Relaxed structures: R-3m CdCl2(0001) on P-3m1 Pr2O3(0001)

1 cell of CdCl2(0001) on 1 of Pr2O3(0001), with [2-1-10] along [11-20]; the film is strained by +1.1% and +1.1% in the plane and −0.9% along its normal. The learned potential PET-MAD placed the film on the substrate, for up to three pairs of terminations. DFT then relaxed up to 6 Å on each side of the interface, with the rest of the substrate held and the rest of the film rigid, and the same atoms of each slab alone.

The interface (4 Cd, 8 Cl, 9 O and 6 Pr atoms), relaxed in r2SCAN+rVV10:
27
Lattice="3.8818 0 0 -1.9409 3.3617 0 0 0 53.76" pbc="T T F"
O -0.001 2.239 7.209
Pr 1.939 1.116 7.865
O 0.003 0.006 9.418
Pr -0.002 2.24 10.933
O 1.943 1.121 11.616
O 0 2.241 13.407
Pr 1.941 1.121 14.056
O 0 0 15.544
Pr 0 2.241 17.031
O 1.941 1.121 17.68
O 0 2.242 19.447
Pr 1.94 1.122 20.097
O -0.001 0.002 21.587
Pr -0.001 2.245 23.099
O 1.939 1.124 23.747
Cl -0.007 2.257 26.331
Cd 1.934 1.138 27.714
Cl -0.007 0.018 29.13
Cl 1.932 1.148 32.066
Cd -0.009 0.027 33.484
Cl -0.009 2.268 34.903
Cl -0.009 0.027 37.806
Cd -0.009 2.268 39.225
Cl 1.932 1.147 40.643
Cl -0.009 2.261 43.604
Cd 1.933 1.141 45.018
Cl -0.008 0.02 46.438

The slab of P-3m1 Pr2O3(0001) alone (9 O and 6 Pr atoms), relaxed in r2SCAN+rVV10:
15
Lattice="3.8818 0 0 -1.9409 3.3617 0 0 0 30.24" pbc="T T F"
O -0.001 2.239 6.785
Pr 1.939 1.116 7.441
O 0.003 0.006 8.995
Pr -0.002 2.24 10.509
O 1.943 1.121 11.192
O 0 2.241 12.983
Pr 1.941 1.121 13.632
O 0 0 15.12
Pr 0 2.241 16.607
O 1.941 1.121 17.256
O 0 2.241 19.021
Pr 1.941 1.121 19.676
O 0 0.001 21.165
Pr 0 2.242 22.685
O 1.941 1.121 23.326

The strained slab of R-3m CdCl2(0001) alone (4 Cd and 8 Cl atoms), relaxed in r2SCAN+rVV10:
12
Lattice="3.8818 0 0 -1.9409 3.3617 0 0 0 33.6" pbc="T T F"
Cl -0.014 2.287 6.721
Cd 1.928 1.167 8.142
Cl -0.014 0.047 9.556
Cl 1.927 1.168 12.507
Cd -0.014 0.048 13.925
Cl -0.014 2.288 15.344
Cl -0.014 0.048 18.248
Cd -0.014 2.289 19.666
Cl 1.927 1.168 21.085
Cl -0.014 2.281 24.045
Cd 1.927 1.162 25.459
Cl -0.013 0.04 26.879
